Relaxed crystal structures

BaTeO3 (R3c), relaxed in r2SCAN:
{"group": "R3c", "cell": {"a": 6.529, "c": 14.449}, "sites": [["Ba", "6a", 0, 0, 0], ["Te", "6a", 0, 0, 0.2581], ["O", "18b", 0.3708, 0.931, 0.9926]]}

BaNb2O6 (Cm), relaxed in r2SCAN:
{"group": "Cm", "cell": {"a": 5.61, "b": 5.603, "c": 8.282, "beta": 89.24}, "sites": [["Ba", "2a", 0, 0, 0], ["Nb", "2a", 0.4974, 0, 0.2784], ["Nb", "2a", 0.5187, 0, 0.743], ["O", "2a", 0.4918, 0, 0.9791], ["O", "2a", 0.4894, 0, 0.4946], ["O", "4b", 0.2382, 0.2502, 0.2354], ["O", "4b", 0.2422, 0.2491, 0.7476]]}

BaNb2O6 (R3m), relaxed in r2SCAN:
{"group": "R3m", "cell": {"a": 5.677, "c": 13.953}, "sites": [["Ba", "3a", 0, 0, 0], ["Nb", "3a", 0, 0, 0.2557], ["Nb", "3a", 0, 0, 0.7556], ["O", "9b", 0.4993, 0.9986, 0.9909], ["O", "9b", 0.4988, 0.9976, 0.4914]]}
